Relaxed structures: Pnnm FeSe2(101) on P4mm BaTiO3(110)

2 cells of FeSe2(101) on 3 of BaTiO3(110), with [010] along [1-10]; the film is strained by +1.6% and −2.1% in the plane and +0.2% along its normal. The learned potential PET-MAD placed the film on the substrate, for up to three pairs of terminations. DFT then relaxed up to 6 Å on each side of the interface, with the rest of the substrate held and the rest of the film rigid, and the same atoms of each slab alone.

The interface (21 Ba, 32 Fe, 63 O, 64 Se and 21 Ti atoms), relaxed in r2SCAN+rVV10:
201
Lattice="0 5.6231 0 -12.1137 0 0 0 0 56" pbc="T T F"
O -10.14 1.396 6.993
O -6.103 1.396 6.993
O -2.065 1.396 6.993
Ba -8.078 5.618 8.014
Ba -4.04 5.618 8.014
Ba -0.002 5.618 8.014
O -8.149 2.929 8.176
O -4.111 2.929 8.176
O -0.073 2.929 8.176
Ti -10.055 2.592 8.257
Ti -6.017 2.592 8.257
Ti -1.979 2.592 8.257
O -10.158 4.353 9.5
O -6.12 4.353 9.5
O -2.082 4.353 9.5
O -10.129 1.456 9.664
O -6.091 1.456 9.664
O -2.053 1.456 9.664
Ba -12.098 2.79 11.013
Ba -8.06 2.79 11.013
Ba -4.022 2.79 11.013
Ti -10.01 5.542 10.97
Ti -5.972 5.542 10.97
Ti -1.934 5.542 10.97
O -8.167 5.612 10.968
O -4.129 5.612 10.968
O -0.091 5.612 10.968
O -10.139 1.406 12.395
O -6.101 1.406 12.395
O -2.063 1.406 12.395
O -10.139 4.217 12.395
O -6.101 4.217 12.395
O -2.063 4.217 12.395
Ba -12.101 0 13.801
Ba -8.063 0 13.801
Ba -4.025 0 13.801
Ti -10.026 2.812 13.801
O -8.161 2.812 13.801
Ti -5.989 2.812 13.801
O -4.123 2.812 13.801
Ti -1.951 2.812 13.801
O -0.085 2.812 13.801
O -10.139 1.406 15.207
O -6.101 1.406 15.207
O -2.063 1.406 15.207
O -10.139 4.217 15.207
O -6.101 4.217 15.207
O -2.063 4.217 15.207
Ti -10.026 0 16.613
O -8.161 0 16.613
Ti -5.989 0 16.613
O -4.123 0 16.613
Ti -1.951 0 16.613
O -0.085 0 16.613
Ba -12.101 2.812 16.613
Ba -8.063 2.812 16.613
Ba -4.025 2.812 16.613
O -10.139 1.406 18.019
O -6.101 1.406 18.019
O -2.063 1.406 18.019
O -10.139 4.217 18.019
O -6.101 4.217 18.019
O -2.063 4.217 18.019
Ba -12.101 0 19.424
Ba -8.063 0 19.424
Ba -4.025 0 19.424
Ti -10.026 2.812 19.424
O -8.161 2.812 19.424
Ti -5.989 2.812 19.424
O -4.123 2.812 19.424
Ti -1.951 2.812 19.424
O -0.085 2.812 19.424
O -10.141 1.415 20.839
O -6.104 1.432 20.828
O -2.074 1.445 20.828
O -10.14 4.216 20.816
O -2.07 4.234 20.848
O -6.102 4.227 20.862
Ti -10.027 0.036 22.217
O -8.159 0.02 22.236
O -4.13 0.004 22.227
O -0.098 0.015 22.223
Ba -8.071 2.821 22.197
Ba -0.029 2.805 22.211
Ti -5.991 5.575 22.247
Ti -1.953 5.564 22.245
Ba -4.034 2.802 22.279
O -10.134 4.26 23.596
O -10.155 1.316 23.684
O -6.04 1.42 23.652
O -2.088 1.404 23.675
O -6.086 4.335 23.74
O -2.05 4.313 23.688
O -8.103 2.812 24.811
O -12.112 2.874 24.872
Ti -10.203 2.928 24.907
Ti -6.245 2.653 25.026
Ba -4.052 5.607 25.02
Ba -0.047 5.613 25.047
Ba -8.191 0.027 25.059
Ti -2.043 2.642 25.085
O -3.965 2.885 25.179
O -6.413 1.642 26.453
O -1.635 1.609 26.461
O -10.019 3.697 26.456
Se -10.57 0.543 27.745
Se -7.452 4.631 27.841
Se -1.616 4.636 27.832
Se -4.512 0.36 28.037
Fe -0.776 1.145 28.347
Fe -6.657 1.116 28.418
Fe -9.742 4.043 28.352
Fe -3.688 3.953 28.623
Se -8.909 1.922 28.923
Se -11.973 3.248 28.908
Se -5.869 3.195 29.043
Se -2.868 1.867 29.076
Se -6.715 0.421 30.648
Se -0.625 0.429 30.601
Se -9.728 4.701 30.595
Se -3.661 4.685 30.742
Fe -8.882 1.159 31.229
Fe -11.91 3.967 31.217
Fe -2.804 1.144 31.288
Fe -5.844 3.964 31.276
Se -11.069 1.886 31.833
Se -8.056 3.241 31.849
Se -5.019 1.875 31.873
Se -1.964 3.223 31.881
Se -8.861 0.421 33.499
Se -2.804 0.421 33.499
Se -11.89 4.688 33.502
Se -5.833 4.688 33.502
Fe -11.054 1.149 34.111
Fe -4.997 1.149 34.111
Fe -8.029 3.96 34.112
Fe -1.972 3.96 34.112
Se -7.194 1.873 34.719
Se -1.137 1.873 34.719
Se -10.221 3.231 34.722
Se -4.164 3.231 34.722
Se -11.036 0.421 36.363
Se -4.979 0.421 36.363
Se -8.009 4.688 36.366
Se -1.952 4.688 36.366
Fe -7.173 1.149 36.974
Fe -1.116 1.149 36.974
Fe -10.205 3.96 36.976
Fe -4.148 3.96 36.976
Se -9.37 1.873 37.583
Se -3.313 1.873 37.583
Se -6.34 3.231 37.586
Se -0.283 3.231 37.586
Se -7.155 0.421 39.227
Se -1.098 0.421 39.227
Se -10.185 4.688 39.23
Se -4.128 4.688 39.23
Fe -9.349 1.149 39.838
Fe -3.292 1.149 39.838
Fe -6.324 3.96 39.84
Fe -0.267 3.96 39.84
Se -11.545 1.873 40.447
Se -5.488 1.873 40.447
Se -8.516 3.231 40.449
Se -2.459 3.231 40.449
Se -9.331 0.421 42.09
Se -3.274 0.421 42.09
Se -6.304 4.688 42.094
Se -0.247 4.688 42.094
Fe -11.524 1.149 42.702
Fe -5.468 1.149 42.702
Fe -8.499 3.96 42.703
Fe -2.442 3.96 42.703
Se -7.664 1.873 43.31
Se -1.607 1.873 43.31
Se -10.691 3.231 43.313
Se -4.635 3.231 43.313
Se -11.5 0.41 44.948
Se -5.443 0.41 44.948
Se -8.471 4.693 44.95
Se -2.414 4.693 44.95
Fe -7.632 1.146 45.562
Fe -1.575 1.146 45.562
Fe -10.663 3.957 45.563
Fe -4.606 3.957 45.563
Se -9.801 1.883 46.124
Se -3.744 1.883 46.124
Se -6.772 3.219 46.123
Se -0.715 3.219 46.123
Se -7.491 0.402 47.867
Se -1.434 0.402 47.867
Se -10.519 4.698 47.871
Se -4.462 4.698 47.871
Fe -9.719 1.219 48.253
Fe -3.662 1.219 48.253
Fe -6.692 3.883 48.252
Fe -0.635 3.883 48.252
Se -11.87 1.877 48.979
Se -5.813 1.877 48.979
Se -8.84 3.224 48.982
Se -2.783 3.224 48.982

The strained slab of Pnnm FeSe2(101) alone (32 Fe and 64 Se atoms), relaxed in r2SCAN+rVV10:
96
Lattice="0 5.6231 0 -12.1137 0 0 0 0 34.56" pbc="T T F"
Se -10.765 0.383 6.711
Se -4.708 0.383 6.711
Se -7.736 4.682 6.711
Se -1.679 4.682 6.711
Fe -6.815 1.058 7.423
Fe -0.758 1.058 7.423
Fe -9.844 4.007 7.423
Fe -3.787 4.007 7.423
Se -9.043 1.872 7.817
Se -2.986 1.872 7.817
Se -12.071 3.194 7.818
Se -6.014 3.194 7.818
Se -9.807 4.683 9.55
Se -3.75 4.683 9.55
Se -6.778 0.383 9.55
Se -0.721 0.383 9.55
Fe -8.93 1.123 10.13
Fe -2.873 1.123 10.13
Fe -11.96 3.943 10.131
Fe -5.903 3.943 10.131
Se -11.128 1.863 10.734
Se -5.071 1.863 10.734
Se -8.1 3.203 10.734
Se -2.043 3.203 10.734
Se -8.908 0.399 12.372
Se -2.851 0.399 12.372
Se -11.938 4.666 12.376
Se -5.881 4.666 12.376
Fe -11.102 1.127 12.984
Fe -5.045 1.127 12.984
Fe -8.077 3.938 12.985
Fe -2.02 3.938 12.985
Se -7.241 1.851 13.592
Se -1.184 1.851 13.592
Se -10.269 3.209 13.595
Se -4.212 3.209 13.595
Se -11.084 0.399 15.236
Se -5.027 0.399 15.236
Se -8.056 4.666 15.239
Se -2 4.666 15.239
Fe -7.221 1.127 15.848
Fe -1.164 1.127 15.848
Fe -10.252 3.938 15.849
Fe -4.196 3.938 15.849
Se -9.417 1.851 16.456
Se -3.36 1.851 16.456
Se -6.387 3.209 16.459
Se -0.331 3.209 16.459
Se -7.202 0.399 18.1
Se -1.146 0.399 18.1
Se -10.232 4.666 18.103
Se -4.175 4.666 18.103
Fe -9.396 1.127 18.712
Fe -3.339 1.127 18.712
Fe -6.371 3.938 18.713
Fe -0.314 3.938 18.713
Se -11.593 1.851 19.32
Se -5.536 1.851 19.32
Se -8.563 3.209 19.323
Se -2.506 3.209 19.323
Se -9.378 0.399 20.964
Se -3.321 0.399 20.964
Se -6.351 4.666 20.967
Se -0.294 4.666 20.967
Fe -11.572 1.127 21.575
Fe -5.515 1.127 21.575
Fe -8.547 3.938 21.577
Fe -2.49 3.938 21.577
Se -7.711 1.851 22.184
Se -1.655 1.851 22.184
Se -10.739 3.209 22.186
Se -4.682 3.209 22.186
Se -11.547 0.389 23.821
Se -5.49 0.389 23.821
Se -8.519 4.671 23.823
Se -2.462 4.671 23.823
Fe -7.68 1.125 24.436
Fe -1.623 1.125 24.436
Fe -10.71 3.935 24.436
Fe -4.653 3.935 24.436
Se -9.848 1.861 24.998
Se -3.791 1.861 24.998
Se -6.819 3.197 24.997
Se -0.762 3.197 24.997
Se -7.538 0.38 26.741
Se -1.482 0.38 26.741
Se -10.566 4.676 26.744
Se -4.509 4.676 26.744
Fe -9.766 1.197 27.127
Fe -3.71 1.197 27.127
Fe -6.739 3.861 27.125
Fe -0.682 3.861 27.125
Se -11.917 1.855 27.853
Se -5.86 1.855 27.853
Se -8.887 3.202 27.855
Se -2.83 3.202 27.855
